Relaxed structures from a DFT study of CO2 adsorbed on amorphous InGaZnO4 with 6.9 OH per nm²

They can include metastable forms and reference structures, such as a clean host or a free molecule. Learned potentials proposed many of the starting structures, and made any amorphous part.

A slab (CGa12H14In12O57Zn12), relaxed in r2SCAN+rVV10 with the first 49 atoms held:
108
Lattice="10.829 0 0 0.3179 10.7511 0 0 0 29" pbc="T T F"
H 6.159 1.301 5.038
H 9.985 6.903 5
O 6.706 1.677 5.732
H 1.831 8.44 5.737
O 10.09 6.826 5.95
H 6.772 5.285 6.134
O 8.868 9.608 6.05
O 2.513 8.651 6.381
H 3.297 10.146 6.561
Zn 3.717 7.121 6.902
Zn 6.086 3.032 7.03
O 6.423 4.947 6.963
O 2.601 5.678 7.016
In 7.698 0.346 7.124
Zn 0.766 6.134 7.088
Ga 9.493 8.29 7.071
O 3.888 10.652 7.162
O 5.386 7.717 7.442
O 4.489 2.702 8.114
O 0.259 7.92 8.051
O 1.716 3.176 8.243
Zn 1.709 9.127 8.236
Ga 4.83 9.322 8.173
O 7.258 2.042 8.269
In 2.622 1.39 8.402
H 9.552 5.044 8.396
O 10.501 5.272 8.447
O 8.415 7.617 8.45
O 6.345 10.305 8.376
In 3.377 4.463 8.578
In 6.727 6.307 8.645
O 9.246 10.389 8.787
O 0.994 0.127 8.881
O 3.435 8.629 9.243
In 5.629 1.426 9.6
O 8.09 4.944 9.619
O 4.987 5.459 9.582
Ga 10.218 0.599 9.681
O 9.913 2.411 9.734
Zn 8.079 2.971 9.749
In 10.23 7.105 9.838
In 7.68 9.351 9.783
In 0.573 3.853 9.89
O 3.678 0.929 10.12
O 2.184 5.177 10.183
Zn 4.381 7.154 10.381
O 6.287 7.765 10.385
O 6.467 2.804 10.964
Zn 2.419 8.977 10.968
O 0.56 8.51 10.882
O 6.576 0.073 10.965
O 1.546 2.348 11.12
O 10.401 5.54 11.207
Zn 5.667 4.567 11.285
Ga 8.681 4.98 11.43
O 8.765 8.321 11.444
O 9.975 0.34 11.528
Ga 2.902 1.19 11.879
O 3.282 7.306 11.901
Ga 7.118 7.559 12.071
Ga 10.276 9.336 12.094
O 8.93 3.313 12.202
O 7.195 5.727 12.227
In 2.301 5.429 12.277
O 3.042 10.107 12.325
In 10.77 2.166 12.453
In 6.53 1.254 12.591
O 4.299 4.657 12.698
O 4.449 1.701 12.883
O 5.955 8.457 13.157
Zn 4.052 8.607 13.173
O 1.626 1.306 13.481
O 0.982 4.033 13.472
Ga 4.791 3.28 13.8
O 1.175 6.602 13.781
O 10.741 9.551 13.865
O 6.643 2.889 14.004
Ga 8.427 3.353 14.002
O 7.787 10.739 13.98
Zn 1.827 10.257 14.217
H 5.765 5.863 14.276
H 1.711 7.259 14.277
O 9.743 2.106 14.445
O 8.217 7.843 14.463
Ga 6.935 9.22 14.53
O 9.096 4.985 14.563
Ga 0.184 5.276 14.683
O 2.845 8.643 14.725
Zn 9.226 0.313 14.762
In 1.564 2.547 15.111
O 6.122 5.615 15.14
Ga 7.819 6.214 15.237
Zn 9.994 8.35 15.225
O 3.663 3.19 15.292
H 3.337 8.726 15.552
H 3.765 3.945 15.884
O 5.805 9.319 15.929
O 1.395 0.655 16.003
O 0.954 4.266 16.108
O 10.511 6.683 16.072
O 9.747 9.946 16.346
H 5.836 10.165 16.385
H 0.756 0.452 16.694
H 0.577 4.486 16.988
O 8.464 6.38 16.991
H 9.081 9.926 17.038
C 9.744 6.148 17.083
O 10.274 5.476 17.947

A slab (CGa12H14In12O57Zn12), relaxed in r2SCAN+rVV10 with the first 49 atoms held:
108
Lattice="10.829 0 0 0.3179 10.7511 0 0 0 29" pbc="T T F"
H 6.159 1.301 5.038
H 9.985 6.903 5
O 6.706 1.677 5.732
H 1.831 8.44 5.737
O 10.09 6.826 5.95
H 6.772 5.285 6.134
O 8.868 9.608 6.05
O 2.513 8.651 6.381
H 3.297 10.146 6.561
Zn 3.717 7.121 6.902
Zn 6.086 3.032 7.03
O 6.423 4.947 6.963
O 2.601 5.678 7.016
In 7.698 0.346 7.124
Zn 0.766 6.134 7.088
Ga 9.493 8.29 7.071
O 3.888 10.652 7.162
O 5.386 7.717 7.442
O 4.489 2.702 8.114
O 0.259 7.92 8.051
O 1.716 3.176 8.243
Zn 1.709 9.127 8.236
Ga 4.83 9.322 8.173
O 7.258 2.042 8.269
In 2.622 1.39 8.402
H 9.552 5.044 8.396
O 10.501 5.272 8.447
O 8.415 7.617 8.45
O 6.345 10.305 8.376
In 3.377 4.463 8.578
In 6.727 6.307 8.645
O 9.246 10.389 8.787
O 0.994 0.127 8.881
O 3.435 8.629 9.243
In 5.629 1.426 9.6
O 8.09 4.944 9.619
O 4.987 5.459 9.582
Ga 10.218 0.599 9.681
O 9.913 2.411 9.734
Zn 8.079 2.971 9.749
In 10.23 7.105 9.838
In 7.68 9.351 9.783
In 0.573 3.853 9.89
O 3.678 0.929 10.12
O 2.184 5.177 10.183
Zn 4.381 7.154 10.381
O 6.287 7.765 10.385
O 6.467 2.804 10.964
Zn 2.419 8.977 10.968
O 0.561 8.512 10.877
O 6.596 0.084 10.972
O 1.543 2.348 11.12
O 10.405 5.54 11.207
Zn 5.67 4.572 11.29
Ga 8.683 4.983 11.425
O 8.764 8.318 11.442
O 9.968 0.343 11.526
Ga 2.903 1.195 11.878
O 3.279 7.309 11.897
Ga 7.112 7.544 12.078
Ga 10.273 9.336 12.082
O 8.938 3.327 12.215
O 7.2 5.718 12.227
In 2.291 5.428 12.268
O 3.042 10.108 12.327
In 10.765 2.167 12.454
In 6.513 1.252 12.608
O 4.252 4.618 12.644
O 4.444 1.699 12.898
O 5.971 8.508 13.13
Zn 4.065 8.597 13.16
O 1.622 1.308 13.475
O 0.967 4.025 13.484
Ga 4.782 3.305 13.787
O 1.172 6.595 13.765
O 10.738 9.568 13.851
O 6.633 2.926 14.002
Ga 8.424 3.36 14.009
O 7.409 0.012 14.072
Zn 1.835 10.255 14.194
H 1.713 7.25 14.258
O 9.728 2.1 14.446
O 8.256 7.829 14.442
Ga 6.95 9.184 14.538
O 9.089 4.977 14.63
Ga 0.193 5.27 14.694
O 2.849 8.634 14.712
Zn 9.211 0.31 14.767
In 1.568 2.537 15.112
Zn 10.033 8.349 15.204
O 3.662 3.189 15.286
Ga 7.868 6.237 15.303
O 6.164 5.661 15.35
H 3.33 8.724 15.543
H 5.622 6.393 15.672
H 3.773 3.917 15.908
O 5.826 8.96 15.942
O 1.415 0.639 16.001
O 0.96 4.253 16.118
O 10.599 6.705 16.061
O 9.798 9.941 16.343
H 0.735 0.43 16.651
H 5.93 9.579 16.668
H 0.614 4.491 17.005
O 8.577 6.515 17.04
C 9.844 6.226 17.11
H 9.166 9.914 17.065
O 10.373 5.556 17.976

A slab (CGa12H14In12O57Zn12), relaxed in r2SCAN+rVV10 with the first 49 atoms held:
108
Lattice="10.829 0 0 0.3179 10.7511 0 0 0 29" pbc="T T F"
H 6.159 1.301 5.038
H 9.985 6.903 5
O 6.706 1.677 5.732
H 1.831 8.44 5.737
O 10.09 6.826 5.95
H 6.772 5.285 6.134
O 8.868 9.608 6.05
O 2.513 8.651 6.381
H 3.297 10.146 6.561
Zn 3.717 7.121 6.902
Zn 6.086 3.032 7.03
O 6.423 4.947 6.963
O 2.601 5.678 7.016
In 7.698 0.346 7.124
Zn 0.766 6.134 7.088
Ga 9.493 8.29 7.071
O 3.888 10.652 7.162
O 5.386 7.717 7.442
O 4.489 2.702 8.114
O 0.259 7.92 8.051
O 1.716 3.176 8.243
Zn 1.709 9.127 8.236
Ga 4.83 9.322 8.173
O 7.258 2.042 8.269
In 2.622 1.39 8.402
H 9.552 5.044 8.396
O 10.501 5.272 8.447
O 8.415 7.617 8.45
O 6.345 10.305 8.376
In 3.377 4.463 8.578
In 6.727 6.307 8.645
O 9.246 10.389 8.787
O 0.994 0.127 8.881
O 3.435 8.629 9.243
In 5.629 1.426 9.6
O 8.09 4.944 9.619
O 4.987 5.459 9.582
Ga 10.218 0.599 9.681
O 9.913 2.411 9.734
Zn 8.079 2.971 9.749
In 10.23 7.105 9.838
In 7.68 9.351 9.783
In 0.573 3.853 9.89
O 3.678 0.929 10.12
O 2.184 5.177 10.183
Zn 4.381 7.154 10.381
O 6.287 7.765 10.385
O 6.467 2.804 10.964
Zn 2.419 8.977 10.968
O 0.568 8.5 10.883
O 6.596 0.082 10.972
O 1.539 2.354 11.109
O 10.396 5.532 11.211
Zn 5.674 4.579 11.289
Ga 8.676 4.97 11.444
O 8.771 8.32 11.436
O 9.963 0.342 11.521
Ga 2.894 1.192 11.861
O 3.299 7.317 11.903
Ga 7.124 7.547 12.085
Ga 10.28 9.336 12.08
O 8.893 3.28 12.194
O 7.178 5.718 12.211
In 2.304 5.43 12.277
O 3.043 10.109 12.326
In 10.753 2.177 12.434
In 6.545 1.274 12.594
O 4.257 4.604 12.651
O 4.456 1.651 12.862
Zn 4.097 8.614 13.146
O 6 8.5 13.175
O 1.634 1.344 13.45
O 0.974 4.069 13.516
Ga 4.72 3.239 13.754
O 1.314 6.604 13.82
O 10.809 9.63 13.824
O 6.592 2.951 14.04
Ga 8.407 3.35 14.011
O 7.416 0.061 14.081
Zn 1.895 10.302 14.18
H 1.857 7.281 14.277
O 9.753 2.112 14.436
O 8.369 7.932 14.415
O 9.124 4.962 14.456
Ga 7.022 9.19 14.552
Zn 9.23 0.314 14.731
Ga 0.201 5.358 14.728
O 2.909 8.69 14.729
In 1.476 2.566 15.091
O 3.594 3.137 15.243
Zn 10.28 8.417 15.223
Ga 8.47 6.389 15.436
H 3.378 8.752 15.569
O 10.276 6.676 15.93
O 1.404 0.675 16.011
H 3.896 3.584 16.041
O 6.071 9.029 16.094
O 0.894 4.267 16.183
O 9.95 10.034 16.346
H 0.629 0.42 16.53
O 7.065 6.045 16.491
H 6.542 6.849 16.61
H 5.948 9.856 16.565
O 7.921 3.325 16.783
C 6.793 3.483 17.022
H 0.352 4.284 16.977
H 9.295 9.956 17.043
O 5.67 3.565 17.295

A slab (CGa12H14In12O57Zn12), relaxed in r2SCAN+rVV10 with the first 49 atoms held:
108
Lattice="10.829 0 0 0.3179 10.7511 0 0 0 29" pbc="T T F"
H 6.159 1.301 5.038
H 9.985 6.903 5
O 6.706 1.677 5.732
H 1.831 8.44 5.737
O 10.09 6.826 5.95
H 6.772 5.285 6.134
O 8.868 9.608 6.05
O 2.513 8.651 6.381
H 3.297 10.146 6.561
Zn 3.717 7.121 6.902
Zn 6.086 3.032 7.03
O 6.423 4.947 6.963
O 2.601 5.678 7.016
In 7.698 0.346 7.124
Zn 0.766 6.134 7.088
Ga 9.493 8.29 7.071
O 3.888 10.652 7.162
O 5.386 7.717 7.442
O 4.489 2.702 8.114
O 0.259 7.92 8.051
O 1.716 3.176 8.243
Zn 1.709 9.127 8.236
Ga 4.83 9.322 8.173
O 7.258 2.042 8.269
In 2.622 1.39 8.402
H 9.552 5.044 8.396
O 10.501 5.272 8.447
O 8.415 7.617 8.45
O 6.345 10.305 8.376
In 3.377 4.463 8.578
In 6.727 6.307 8.645
O 9.246 10.389 8.787
O 0.994 0.127 8.881
O 3.435 8.629 9.243
In 5.629 1.426 9.6
O 8.09 4.944 9.619
O 4.987 5.459 9.582
Ga 10.218 0.599 9.681
O 9.913 2.411 9.734
Zn 8.079 2.971 9.749
In 10.23 7.105 9.838
In 7.68 9.351 9.783
In 0.573 3.853 9.89
O 3.678 0.929 10.12
O 2.184 5.177 10.183
Zn 4.381 7.154 10.381
O 6.287 7.765 10.385
O 6.467 2.804 10.964
Zn 2.419 8.977 10.968
O 0.57 8.494 10.906
O 6.597 0.099 10.957
O 1.533 2.363 11.235
O 10.408 5.523 11.206
Zn 5.694 4.604 11.271
Ga 8.684 4.969 11.433
O 8.785 8.315 11.362
O 10.007 0.337 11.535
Ga 2.908 1.224 11.849
O 3.267 7.34 11.875
Ga 10.245 9.317 12.087
O 8.926 3.294 12.21
O 7.171 5.697 12.186
Ga 7.166 7.548 12.167
In 2.283 5.45 12.255
O 2.934 10.177 12.335
In 6.504 1.309 12.563
In 10.749 2.148 12.556
O 4.252 4.656 12.625
O 4.406 1.711 12.898
Zn 4.037 8.627 13.114
O 5.893 8.62 13.055
O 0.976 4.111 13.537
O 1.564 1.349 13.736
Ga 4.766 3.324 13.738
O 1.276 6.651 13.73
O 10.677 9.637 13.856
O 7.316 0.078 14.003
O 6.596 2.989 13.996
Ga 8.395 3.389 14.009
O 8.139 7.814 13.99
Zn 1.785 10.225 14.055
H 1.823 7.33 14.185
Ga 6.972 9.191 14.423
O 9.65 2.093 14.489
O 9.139 4.975 14.515
Zn 9.078 0.307 14.718
Ga 0.176 5.469 14.697
O 2.842 8.631 14.659
In 1.654 2.807 15.137
O 3.745 3.319 15.309
Ga 8.445 6.522 15.276
H 3.183 8.696 15.556
Zn 10.55 8.675 15.575
O 10.223 6.864 15.807
H 3.936 4.029 15.931
O 1.01 4.53 16.165
O 6.477 9.084 16.18
O 1.137 10.211 16.17
O 7.083 6.202 16.388
O 9.242 9.94 16.376
H 6.028 9.875 16.492
H 6.644 7.034 16.607
H 8.338 9.645 16.584
O 1.513 1.489 16.816
C 0.698 0.522 16.874
H 0.531 4.513 17
H 10.142 10.716 17.436
O 10.526 0.632 17.718
